Relaxed structures from a DFT study of CH adsorbed on Rh(111) precovered with 11.9 O per nm²

They can include metastable forms and reference structures, such as a clean host or a free molecule. Learned potentials proposed many of the starting structures, and made any amorphous part.

A slab (CHO12Rh64), relaxed in rev-vdW-DF2 with the first 32 atoms held:
78
Lattice="10.7803 0 0 -5.3901 9.336 0 0 0 22.5" pbc="T T F"
Rh 0 1.556 6
Rh 2.695 1.556 6
Rh 5.39 1.556 6
Rh 8.085 1.556 6
Rh -1.347 3.89 6
Rh 1.347 3.89 6
Rh 4.043 3.89 6
Rh 6.738 3.89 6
Rh -2.695 6.224 6
Rh 0 6.224 6
Rh 2.695 6.224 6
Rh 5.39 6.224 6
Rh -4.043 8.558 6
Rh -1.348 8.558 6
Rh 1.348 8.558 6
Rh 4.043 8.558 6
Rh 1.347 0.778 8.2
Rh 4.043 0.778 8.2
Rh 6.738 0.778 8.2
Rh 9.433 0.778 8.2
Rh 0 3.112 8.2
Rh 2.695 3.112 8.2
Rh 5.39 3.112 8.2
Rh 8.085 3.112 8.2
Rh -1.347 5.446 8.2
Rh 1.347 5.446 8.2
Rh 4.043 5.446 8.2
Rh 6.738 5.446 8.2
Rh -2.695 7.78 8.2
Rh 0 7.78 8.2
Rh 2.695 7.78 8.2
Rh 5.39 7.78 8.2
Rh 0.001 0.001 10.313
Rh 5.378 0.003 10.361
Rh 8.096 0 10.37
Rh -1.349 2.334 10.383
Rh 1.35 2.333 10.385
Rh 4.048 2.334 10.399
Rh 6.736 2.331 10.396
Rh 0.003 4.671 10.365
Rh 2.693 4.656 10.361
Rh 5.389 4.664 10.399
Rh 8.081 4.666 10.376
Rh -4.039 6.997 10.382
Rh -1.34 6.999 10.365
Rh 1.346 7 10.395
Rh 4.051 7.01 10.373
Rh -2.691 9.334 10.382
Rh -0.003 1.563 12.61
Rh -1.29 3.905 12.583
Rh 1.275 3.916 12.582
Rh -2.656 6.275 12.581
Rh 2.664 6.264 12.584
Rh -1.364 8.496 12.584
Rh 1.363 8.526 12.586
Rh -4.045 8.56 12.617
Rh 4.035 8.557 12.623
Rh 2.693 1.566 12.739
Rh 8.072 1.56 12.747
Rh 6.775 3.918 12.739
Rh 5.383 1.509 12.753
Rh 3.985 3.923 12.758
Rh 5.378 6.221 12.754
Rh 0.015 6.24 12.898
O 1.316 0.769 13.847
O 9.459 0.769 13.848
O 4.021 0.648 13.875
O 6.744 0.662 13.906
O 5.388 3.12 13.895
O 2.559 3.17 13.878
O 8.197 3.174 13.877
O 3.933 5.524 13.908
O 6.844 5.521 13.875
C 1.49 7.095 13.906
O 5.389 7.816 13.857
O -0.01 4.544 13.963
O -1.467 7.071 13.964
H 1.597 7.155 15

A slab (CHO12Rh64), relaxed in rev-vdW-DF2 with the first 32 atoms held:
78
Lattice="10.7803 0 0 -5.3901 9.336 0 0 0 22.5" pbc="T T F"
Rh 0 1.556 6
Rh 2.695 1.556 6
Rh 5.39 1.556 6
Rh 8.085 1.556 6
Rh -1.347 3.89 6
Rh 1.347 3.89 6
Rh 4.043 3.89 6
Rh 6.738 3.89 6
Rh -2.695 6.224 6
Rh 0 6.224 6
Rh 2.695 6.224 6
Rh 5.39 6.224 6
Rh -4.043 8.558 6
Rh -1.348 8.558 6
Rh 1.348 8.558 6
Rh 4.043 8.558 6
Rh 1.347 0.778 8.2
Rh 4.043 0.778 8.2
Rh 6.738 0.778 8.2
Rh 9.433 0.778 8.2
Rh 0 3.112 8.2
Rh 2.695 3.112 8.2
Rh 5.39 3.112 8.2
Rh 8.085 3.112 8.2
Rh -1.347 5.446 8.2
Rh 1.347 5.446 8.2
Rh 4.043 5.446 8.2
Rh 6.738 5.446 8.2
Rh -2.695 7.78 8.2
Rh 0 7.78 8.2
Rh 2.695 7.78 8.2
Rh 5.39 7.78 8.2
Rh 0.013 0.008 10.366
Rh 2.685 0.006 10.366
Rh 1.347 2.318 10.366
Rh 4.056 2.34 10.377
Rh 6.74 2.333 10.393
Rh 9.421 2.341 10.377
Rh -2.693 4.667 10.393
Rh 0.008 4.66 10.371
Rh 2.691 4.659 10.371
Rh 5.391 4.668 10.392
Rh -1.349 7.01 10.369
Rh 1.349 7.001 10.366
Rh 4.048 7.01 10.371
Rh 6.739 6.987 10.377
Rh -0.007 9.333 10.369
Rh 2.706 9.333 10.371
Rh 0.04 1.533 12.639
Rh 2.641 1.535 12.635
Rh 1.339 3.906 12.582
Rh 0.042 6.256 12.6
Rh 2.633 6.26 12.596
Rh 1.341 8.505 12.6
Rh -4.051 8.615 12.635
Rh -1.346 8.557 12.584
Rh 4.024 8.557 12.582
Rh 5.374 1.519 12.745
Rh 8.087 1.519 12.745
Rh -1.314 3.908 12.745
Rh 6.727 3.896 12.709
Rh -2.671 6.256 12.745
Rh 3.989 3.912 12.752
Rh 5.345 6.259 12.751
O 6.73 0.637 13.904
O 3.976 0.72 13.858
O 9.486 0.718 13.858
O 0.078 3.096 13.858
O 2.599 3.096 13.861
O 5.372 3.111 13.885
O 8.086 3.111 13.884
O -1.229 5.523 13.904
O 3.903 5.526 13.905
O 6.729 5.462 13.885
C 1.337 7.008 13.872
O -2.678 7.867 13.858
O 5.356 7.871 13.861
H 1.338 7.008 14.971

A slab (CHO12Rh64), relaxed in rev-vdW-DF2 with the first 32 atoms held:
78
Lattice="10.7803 0 0 -5.3901 9.336 0 0 0 22.5" pbc="T T F"
Rh 0 1.556 6
Rh 2.695 1.556 6
Rh 5.39 1.556 6
Rh 8.085 1.556 6
Rh -1.347 3.89 6
Rh 1.347 3.89 6
Rh 4.043 3.89 6
Rh 6.738 3.89 6
Rh -2.695 6.224 6
Rh 0 6.224 6
Rh 2.695 6.224 6
Rh 5.39 6.224 6
Rh -4.043 8.558 6
Rh -1.348 8.558 6
Rh 1.348 8.558 6
Rh 4.043 8.558 6
Rh 1.347 0.778 8.2
Rh 4.043 0.778 8.2
Rh 6.738 0.778 8.2
Rh 9.433 0.778 8.2
Rh 0 3.112 8.2
Rh 2.695 3.112 8.2
Rh 5.39 3.112 8.2
Rh 8.085 3.112 8.2
Rh -1.347 5.446 8.2
Rh 1.347 5.446 8.2
Rh 4.043 5.446 8.2
Rh 6.738 5.446 8.2
Rh -2.695 7.78 8.2
Rh 0 7.78 8.2
Rh 2.695 7.78 8.2
Rh 5.39 7.78 8.2
Rh 2.698 4.666 10.347
Rh 2.692 0.002 10.376
Rh -1.345 2.336 10.388
Rh 1.342 2.325 10.368
Rh 4.047 2.333 10.397
Rh 6.741 2.332 10.382
Rh 0.007 4.654 10.352
Rh 5.393 4.665 10.396
Rh 8.078 4.672 10.373
Rh -4.035 6.995 10.411
Rh -1.347 7.01 10.375
Rh 1.353 7 10.365
Rh 4.054 7.012 10.371
Rh -5.38 9.331 10.352
Rh -0.01 9.332 10.367
Rh 2.709 9.33 10.366
Rh 1.31 3.897 12.511
Rh -0.026 1.599 12.628
Rh -1.248 3.893 12.615
Rh 0.056 6.221 12.59
Rh 2.646 6.257 12.588
Rh -1.324 8.549 12.606
Rh 1.342 8.496 12.595
Rh 4.022 8.557 12.609
Rh 5.395 1.529 12.709
Rh 8.081 1.524 12.693
Rh 6.751 3.894 12.719
Rh 5.354 6.234 12.748
Rh 2.678 1.591 12.761
Rh 3.975 3.932 12.763
Rh -2.625 6.207 12.757
Rh -4.043 8.563 12.81
O 9.443 0.761 13.845
O 8.192 3.122 13.835
O 4.065 0.715 13.87
O 6.747 0.659 13.874
O 1.277 0.865 13.897
O 5.379 3.1 13.884
O 2.503 3.228 13.887
O -1.172 5.408 13.899
O 6.749 5.448 13.894
O 3.91 5.529 13.907
C 1.341 6.996 13.862
O -2.578 7.79 13.901
O 5.287 7.8 13.897
H 1.346 6.986 14.961

A slab (CHO12Rh64), relaxed in rev-vdW-DF2 with the first 32 atoms held:
78
Lattice="10.7803 0 0 -5.3901 9.336 0 0 0 22.5" pbc="T T F"
Rh 0 1.556 6
Rh 2.695 1.556 6
Rh 5.39 1.556 6
Rh 8.085 1.556 6
Rh -1.347 3.89 6
Rh 1.347 3.89 6
Rh 4.043 3.89 6
Rh 6.738 3.89 6
Rh -2.695 6.224 6
Rh 0 6.224 6
Rh 2.695 6.224 6
Rh 5.39 6.224 6
Rh -4.043 8.558 6
Rh -1.348 8.558 6
Rh 1.348 8.558 6
Rh 4.043 8.558 6
Rh 1.347 0.778 8.2
Rh 4.043 0.778 8.2
Rh 6.738 0.778 8.2
Rh 9.433 0.778 8.2
Rh 0 3.112 8.2
Rh 2.695 3.112 8.2
Rh 5.39 3.112 8.2
Rh 8.085 3.112 8.2
Rh -1.347 5.446 8.2
Rh 1.347 5.446 8.2
Rh 4.043 5.446 8.2
Rh 6.738 5.446 8.2
Rh -2.695 7.78 8.2
Rh 0 7.78 8.2
Rh 2.695 7.78 8.2
Rh 5.39 7.78 8.2
Rh 0.003 0.01 10.345
Rh -1.353 7.013 10.339
Rh 2.696 0 10.386
Rh 5.381 0.004 10.363
Rh 8.101 0 10.369
Rh 1.347 2.325 10.379
Rh 4.046 2.334 10.401
Rh 6.738 2.331 10.396
Rh 9.431 2.326 10.373
Rh -2.69 4.662 10.383
Rh 0.008 4.683 10.39
Rh 2.687 4.652 10.37
Rh 5.39 4.665 10.383
Rh -4.037 7 10.386
Rh 1.355 7.005 10.37
Rh 4.05 7.012 10.371
Rh -1.32 3.92 12.59
Rh 1.305 3.93 12.605
Rh -2.643 6.248 12.592
Rh -0.019 6.24 12.639
Rh 2.647 6.238 12.588
Rh -4.045 8.545 12.613
Rh -1.374 8.473 12.608
Rh 1.356 8.502 12.59
Rh 4.024 8.544 12.621
Rh 4.01 3.917 12.726
Rh 6.743 3.912 12.704
Rh 5.372 6.233 12.717
Rh 2.697 1.543 12.757
Rh 5.383 1.483 12.758
Rh 8.068 1.533 12.765
Rh -0.009 1.58 12.87
C 1.369 6.986 13.845
O 5.385 7.804 13.846
O 4.034 0.623 13.887
O 6.726 0.629 13.911
O 1.391 0.684 13.909
O 9.38 0.684 13.919
O 5.387 3.108 13.878
O 2.614 3.179 13.868
O 8.141 3.186 13.853
O -0.012 3.292 13.909
O 3.943 5.518 13.89
O 6.822 5.513 13.855
O -1.377 6.96 13.943
H 1.341 7.02 14.944
